Relaxed structures: F-43m GaN(110) on F-43m SiGe(110)

3 cells of GaN(110) on 2 of SiGe(110), with [1-1-2] along [001]; the film is strained by +0.4% and +0.4% in the plane and −0.1% along its normal. The learned potential PET-MAD placed the film on the substrate, for up to three pairs of terminations. DFT then relaxed up to 6 Å on each side of the interface, with the rest of the substrate held and the rest of the film rigid, and the same atoms of each slab alone.

The strained slab of F-43m GaN(110) alone (36 Ga and 36 N atoms), relaxed in r2SCAN+rVV10:
72
Lattice="0 5.5305 0 -7.8213 0 0 0 0 30.72" pbc="T T F"
N -4.643 0.425 6.631
N -7.25 2.269 6.631
N -2.035 4.112 6.631
Ga -6.461 0.619 6.853
Ga -1.247 2.462 6.853
Ga -3.854 4.306 6.853
N -2.035 1.349 8.218
Ga -3.973 1.373 8.18
Ga -6.58 3.216 8.18
N -4.642 3.192 8.218
N -7.249 5.036 8.218
Ga -1.366 5.06 8.18
Ga -6.585 0.446 9.826
N -4.632 0.442 9.807
N -7.239 2.285 9.807
Ga -1.371 2.289 9.826
Ga -3.978 4.133 9.826
N -2.025 4.129 9.807
Ga -3.983 1.362 11.388
N -2.03 1.357 11.395
Ga -6.59 3.205 11.388
N -4.638 3.201 11.395
N -7.245 5.044 11.395
Ga -1.376 5.049 11.388
Ga -6.589 0.442 12.975
N -4.636 0.44 12.975
N -7.243 2.283 12.975
Ga -1.375 2.285 12.975
Ga -3.982 4.129 12.975
N -2.029 4.127 12.975
Ga -3.982 1.363 14.563
N -2.029 1.361 14.563
Ga -6.589 3.207 14.563
N -4.636 3.205 14.563
N -7.243 5.048 14.563
Ga -1.375 5.05 14.563
Ga -6.589 0.442 16.151
N -4.636 0.44 16.151
N -7.243 2.283 16.151
Ga -1.375 2.285 16.151
Ga -3.982 4.129 16.151
N -2.029 4.127 16.151
Ga -3.982 1.363 17.739
N -2.029 1.361 17.739
Ga -6.589 3.207 17.739
N -4.636 3.205 17.739
N -7.243 5.048 17.739
Ga -1.375 5.05 17.739
Ga -6.589 0.442 19.327
N -4.636 0.44 19.327
N -7.243 2.283 19.327
Ga -1.375 2.285 19.327
Ga -3.982 4.129 19.327
N -2.029 4.127 19.327
Ga -3.976 1.371 20.889
N -2.023 1.368 20.916
Ga -6.583 3.215 20.889
N -4.63 3.212 20.916
N -7.237 5.055 20.916
Ga -1.369 5.058 20.889
N -4.64 0.431 22.499
Ga -6.578 0.454 22.539
N -7.247 2.274 22.499
Ga -1.364 2.297 22.539
Ga -3.971 4.141 22.539
N -2.033 4.118 22.499
Ga -3.851 1.541 23.86
Ga -6.458 3.384 23.86
Ga -1.244 5.228 23.86
N -2.034 1.345 24.087
N -4.641 3.189 24.087
N -7.248 5.032 24.087
